Relaxed structures: P63/mmc PtSn(10-10) on P63/mmc AgAlO2(10-10)

3 cells of PtSn(10-10) on 2 of AgAlO2(10-10), with [0001] along [1-210]; the film is strained by +5.0% and −1.3% in the plane and −1.4% along its normal. The learned potential PET-MAD placed the film on the substrate, for up to three pairs of terminations. DFT then relaxed up to 6 Å on each side of the interface, with the rest of the substrate held and the rest of the film rigid, and the same atoms of each slab alone.

The strained slab of P63/mmc PtSn(10-10) alone (24 Pt and 24 Sn atoms), relaxed in r2SCAN+rVV10:
48
Lattice="5.7384 0 0 0 12.2236 0 0 0 25.6" pbc="T T F"
Sn 4.309 3.058 6.521
Sn 4.309 7.133 6.521
Sn 4.309 11.207 6.521
Pt 2.896 1.021 7.681
Pt 5.721 1.021 7.681
Pt 2.896 5.095 7.681
Pt 5.721 5.095 7.681
Pt 2.896 9.17 7.681
Pt 5.721 9.17 7.681
Sn 1.44 3.058 8.657
Sn 1.44 7.133 8.657
Sn 1.44 11.207 8.657
Sn 4.309 1.021 9.961
Sn 4.309 5.096 9.961
Sn 4.309 9.171 9.961
Pt 0.022 3.059 11.048
Pt 2.857 3.059 11.048
Pt 0.022 7.133 11.048
Pt 2.858 7.133 11.048
Pt 0.022 11.208 11.048
Pt 2.857 11.208 11.048
Sn 1.44 1.022 12.212
Sn 1.44 5.096 12.212
Sn 1.44 9.171 12.212
Sn 4.309 3.059 13.387
Sn 4.309 7.133 13.387
Sn 4.309 11.208 13.387
Pt 0.003 1.02 14.539
Pt 2.875 1.02 14.54
Pt 0.003 5.094 14.539
Pt 2.875 5.095 14.54
Pt 0.003 9.169 14.539
Pt 2.875 9.169 14.54
Sn 1.44 3.059 15.694
Sn 1.44 7.133 15.694
Sn 1.44 11.208 15.694
Sn 4.311 1.015 16.881
Sn 4.311 5.09 16.881
Sn 4.311 9.164 16.881
Pt 5.729 3.049 17.981
Pt 2.889 3.052 17.979
Pt 2.889 7.126 17.979
Pt 5.729 7.124 17.981
Pt 2.889 11.201 17.979
Pt 5.729 11.198 17.981
Sn 1.443 1.016 19.019
Sn 1.443 5.09 19.019
Sn 1.443 9.165 19.019
